Relaxed crystal structures

CrRhSn2 (P4/mmm), relaxed in r2SCAN:
{"group": "P4/mmm", "cell": {"a": 3.208, "c": 7.09}, "sites": [["Cr", "1a", 0, 0, 0], ["Rh", "1b", 0, 0, 0.5], ["Sn", "2h", 0.5, 0.5, 0.2689]]}

CrRhSn2 (P-3m1), relaxed in r2SCAN:
{"group": "P-3m1", "cell": {"a": 4.13, "c": 5.571}, "sites": [["Cr", "1a", 0, 0, 0], ["Rh", "1b", 0, 0, 0.5], ["Sn", "2d", "1/3", "2/3", 0.2814]]}

CrRhSn2 (P21), relaxed in r2SCAN:
{"group": "P2_1", "cell": {"a": 5.258, "b": 5.277, "c": 5.231, "beta": 87.74}, "sites": [["Cr", "2a", 0.1493, 0.142, 0.8967], ["Rh", "2a", 0.363, 0.8642, 0.3909], ["Sn", "2a", 0.8386, 0.8472, 0.5896], ["Sn", "2a", 0.6618, 0.1559, 0.0942]]}

CrRhSn2 (Amm2), relaxed in r2SCAN:
{"group": "Amm2", "cell": {"a": 8.975, "b": 9.705, "c": 5.572}, "sites": [["Cr", "2a", 0, 0, 0], ["Cr", "4d", 0, 0.2398, 0.2068], ["Rh", "2b", 0.5, 0, 0.9186], ["Rh", "4e", 0.5, 0.2343, 0.2171], ["Sn", "2a", 0, 0, 0.4954], ["Sn", "2b", 0.5, 0, 0.4493], ["Sn", "8f", 0.2609, 0.1657, 0.9521]]}

CrRhSn2 (Amm2), relaxed in r2SCAN:
{"group": "Amm2", "cell": {"a": 4.429, "b": 4.429, "c": 149.364}, "sites": [["Sn", "2a", 0, 0, 0.5], ["Sn", "2b", 0.5, 0, 0], ["Sn", "2a", 0, 0, 0.5215], ["Sn", "2b", 0.5, 0, 0.0215], ["Sn", "2a", 0, 0, 0.543], ["Sn", "2b", 0.5, 0, 0.043], ["Sn", "2a", 0, 0, 0.5646], ["Sn", "2b", 0.5, 0, 0.0646], ["Sn", "2a", 0, 0, 0.5861], ["Sn", "2b", 0.5, 0, 0.0861], ["Sn", "2a", 0, 0, 0.6077], ["Sn", "2b", 0.5, 0, 0.1077], ["Sn", "2a", 0, 0, 0.6293], ["Sn", "2b", 0.5, 0, 0.1293], ["Sn", "2a", 0, 0, 0.6509], ["Sn", "2b", 0.5, 0, 0.1509], ["Sn", "2a", 0, 0, 0.6724], ["Sn", "2b", 0.5, 0, 0.1724], ["Sn", "2a", 0, 0, 0.694], ["Sn", "2b", 0.5, 0, 0.194], ["Sn", "2a", 0, 0, 0.7156], ["Sn", "2b", 0.5, 0, 0.2156], ["Sn", "2a", 0, 0, 0.7371], ["Sn", "2b", 0.5, 0, 0.2371], ["Sn", "2a", 0, 0, 0.7587], ["Sn", "2b", 0.5, 0, 0.2587], ["Sn", "2a", 0, 0, 0.7803], ["Sn", "2b", 0.5, 0, 0.2803], ["Sn", "2a", 0, 0, 0.8018], ["Sn", "2b", 0.5, 0, 0.3018], ["Sn", "2a", 0, 0, 0.8234], ["Sn", "2b", 0.5, 0, 0.3234], ["Sn", "2a", 0, 0, 0.845], ["Sn", "2b", 0.5, 0, 0.345], ["Sn", "2a", 0, 0, 0.8665], ["Sn", "2b", 0.5, 0, 0.3665], ["Sn", "2a", 0, 0, 0.8878], ["Sn", "2b", 0.5, 0, 0.3878], ["Rh", "2a", 0, 0, 0.0101], ["Rh", "2b", 0.5, 0, 0.532], ["Rh", "2a", 0, 0, 0.0537], ["Rh", "2b", 0.5, 0, 0.5754], ["Rh", "2a", 0, 0, 0.0969], ["Rh", "2b", 0.5, 0, 0.6185], ["Rh", "2a", 0, 0, 0.1401], ["Rh", "2b", 0.5, 0, 0.6617], ["Rh", "2a", 0, 0, 0.1832], ["Rh", "2b", 0.5, 0, 0.7048], ["Rh", "2a", 0, 0, 0.2263], ["Rh", "2b", 0.5, 0, 0.7479], ["Rh", "2a", 0, 0, 0.2695], ["Rh", "2b", 0.5, 0, 0.7911], ["Rh", "2a", 0, 0, 0.3126], ["Rh", "2b", 0.5, 0, 0.8342], ["Rh", "2a", 0, 0, 0.3559], ["Rh", "2b", 0.5, 0, 0.8779], ["Rh", "2a", 0, 0, 0.3986], ["Cr", "2b", 0.5, 0, 0.8997], ["Cr", "2a", 0, 0, 0.9094], ["Cr", "2b", 0.5, 0, 0.4094], ["Cr", "2a", 0, 0, 0.4189], ["Cr", "2b", 0.5, 0, 0.9191], ["Cr", "2a", 0, 0, 0.9289], ["Cr", "2b", 0.5, 0, 0.4289], ["Cr", "2a", 0, 0, 0.4387], ["Cr", "2b", 0.5, 0, 0.9388], ["Cr", "2a", 0, 0, 0.9486], ["Cr", "2b", 0.5, 0, 0.4486], ["Cr", "2a", 0, 0, 0.4585], ["Cr", "2b", 0.5, 0, 0.9585], ["Cr", "2a", 0, 0, 0.9683], ["Cr", "2b", 0.5, 0, 0.4683], ["Cr", "2a", 0, 0, 0.4784], ["Cr", "2b", 0.5, 0, 0.9784], ["Cr", "2a", 0, 0, 0.9879], ["Cr", "2b", 0.5, 0, 0.4876]]}

CrRhSn2 (P-3m1), relaxed in r2SCAN:
{"group": "P-3m1", "cell": {"a": 4.408, "c": 91.41}, "sites": [["Sn", "2d", "1/3", "2/3", 0.0099], ["Rh", "2d", "2/3", "1/3", 0.0205], ["Sn", "2c", 0, 0, 0.0311], ["Sn", "2d", "2/3", "1/3", 0.0509], ["Rh", "2c", 0, 0, 0.0615], ["Sn", "2d", "1/3", "2/3", 0.0722], ["Sn", "2c", 0, 0, 0.0919], ["Rh", "2d", "1/3", "2/3", 0.1026], ["Sn", "2d", "2/3", "1/3", 0.1132], ["Sn", "2d", "1/3", "2/3", 0.133], ["Rh", "2d", "2/3", "1/3", 0.1436], ["Sn", "2c", 0, 0, 0.1542], ["Sn", "2d", "2/3", "1/3", 0.174], ["Rh", "2c", 0, 0, 0.1846], ["Sn", "2d", "1/3", "2/3", 0.1953], ["Sn", "2c", 0, 0, 0.215], ["Rh", "2d", "1/3", "2/3", 0.2257], ["Sn", "2d", "2/3", "1/3", 0.2363], ["Sn", "2d", "1/3", "2/3", 0.256], ["Rh", "2d", "2/3", "1/3", 0.2667], ["Sn", "2c", 0, 0, 0.2773], ["Sn", "2d", "2/3", "1/3", 0.2971], ["Rh", "2c", 0, 0, 0.3077], ["Sn", "2d", "1/3", "2/3", 0.3183], ["Sn", "2c", 0, 0, 0.338], ["Rh", "2d", "1/3", "2/3", 0.3489], ["Sn", "2d", "2/3", "1/3", 0.3592], ["Sn", "2d", "1/3", "2/3", 0.3785], ["Rh", "2d", "2/3", "1/3", 0.3907], ["Sn", "2c", 0, 0, 0.4005], ["Cr", "2d", "1/3", "2/3", 0.4121], ["Cr", "2d", "2/3", "1/3", 0.4214], ["Cr", "2c", 0, 0, 0.431], ["Cr", "2d", "1/3", "2/3", 0.4397], ["Cr", "2d", "2/3", "1/3", 0.4491], ["Cr", "2c", 0, 0, 0.4584], ["Cr", "2d", "1/3", "2/3", 0.4676], ["Cr", "2d", "2/3", "1/3", 0.4769], ["Cr", "2c", 0, 0, 0.4861], ["Cr", "2d", "1/3", "2/3", 0.4954]]}

CrRhSn2 (P-4n2), relaxed in r2SCAN:
{"group": "P-4n2", "cell": {"a": 7.045, "c": 6.774}, "sites": [["Cr", "4e", 0, 0, 0.2002], ["Rh", "4f", 0.1423, 0.3577, 0.25], ["Sn", "8i", 0.1705, 0.6948, 0.4696]]}

CrRhSn2 (P-3m1), relaxed in r2SCAN:
{"group": "P-3m1", "cell": {"a": 4.393, "c": 92.591}, "sites": [["Sn", "2d", "1/3", "2/3", 0.0097], ["Rh", "2d", "2/3", "1/3", 0.0204], ["Sn", "2c", 0, 0, 0.031], ["Sn", "2d", "2/3", "1/3", 0.0504], ["Rh", "2c", 0, 0, 0.061], ["Sn", "2d", "1/3", "2/3", 0.0716], ["Sn", "2c", 0, 0, 0.0911], ["Rh", "2d", "1/3", "2/3", 0.1017], ["Sn", "2d", "2/3", "1/3", 0.1123], ["Sn", "2d", "1/3", "2/3", 0.1318], ["Rh", "2d", "2/3", "1/3", 0.1424], ["Sn", "2c", 0, 0, 0.153], ["Sn", "2d", "2/3", "1/3", 0.1725], ["Rh", "2c", 0, 0, 0.1831], ["Sn", "2d", "1/3", "2/3", 0.1937], ["Sn", "2c", 0, 0, 0.2132], ["Rh", "2d", "1/3", "2/3", 0.2238], ["Sn", "2d", "2/3", "1/3", 0.2344], ["Sn", "2d", "1/3", "2/3", 0.2538], ["Rh", "2d", "2/3", "1/3", 0.2645], ["Sn", "2c", 0, 0, 0.2751], ["Sn", "2d", "2/3", "1/3", 0.2946], ["Rh", "2c", 0, 0, 0.3052], ["Sn", "2d", "1/3", "2/3", 0.3157], ["Sn", "2c", 0, 0, 0.3353], ["Rh", "2d", "1/3", "2/3", 0.3458], ["Sn", "2d", "2/3", "1/3", 0.3563], ["Sn", "2d", "1/3", "2/3", 0.3765], ["Rh", "2d", "2/3", "1/3", 0.3859], ["Sn", "2c", 0, 0, 0.4007], ["Cr", "2d", "2/3", "1/3", 0.4144], ["Cr", "2d", "1/3", "2/3", 0.4222], ["Cr", "2c", 0, 0, 0.4318], ["Cr", "2d", "2/3", "1/3", 0.4409], ["Cr", "2d", "1/3", "2/3", 0.4497], ["Cr", "2c", 0, 0, 0.459], ["Cr", "2d", "2/3", "1/3", 0.4681], ["Cr", "2d", "1/3", "2/3", 0.4772], ["Cr", "2c", 0, 0, 0.4863], ["Cr", "2d", "2/3", "1/3", 0.4954]]}

CrRhSn2 (R-3m), relaxed in r2SCAN:
{"group": "R-3m", "cell": {"a": 4.414, "c": 163.676}, "sites": [["Cr", "6c", 0, 0, 0.0077], ["Cr", "6c", 0, 0, 0.0233], ["Cr", "6c", 0, 0, 0.3155], ["Cr", "6c", 0, 0, 0.3308], ["Cr", "6c", 0, 0, 0.3463], ["Cr", "6c", 0, 0, 0.3618], ["Rh", "6c", 0, 0, 0.0404], ["Rh", "6c", 0, 0, 0.1095], ["Rh", "6c", 0, 0, 0.1781], ["Rh", "6c", 0, 0, 0.2467], ["Rh", "6c", 0, 0, 0.397], ["Rh", "6c", 0, 0, 0.4657], ["Sn", "6c", 0, 0, 0.0579], ["Sn", "6c", 0, 0, 0.0926], ["Sn", "6c", 0, 0, 0.1265], ["Sn", "6c", 0, 0, 0.1611], ["Sn", "6c", 0, 0, 0.195], ["Sn", "6c", 0, 0, 0.2298], ["Sn", "6c", 0, 0, 0.2636], ["Sn", "6c", 0, 0, 0.2984], ["Sn", "6c", 0, 0, 0.3805], ["Sn", "6c", 0, 0, 0.4141], ["Sn", "6c", 0, 0, 0.4488], ["Sn", "6c", 0, 0, 0.4827]]}
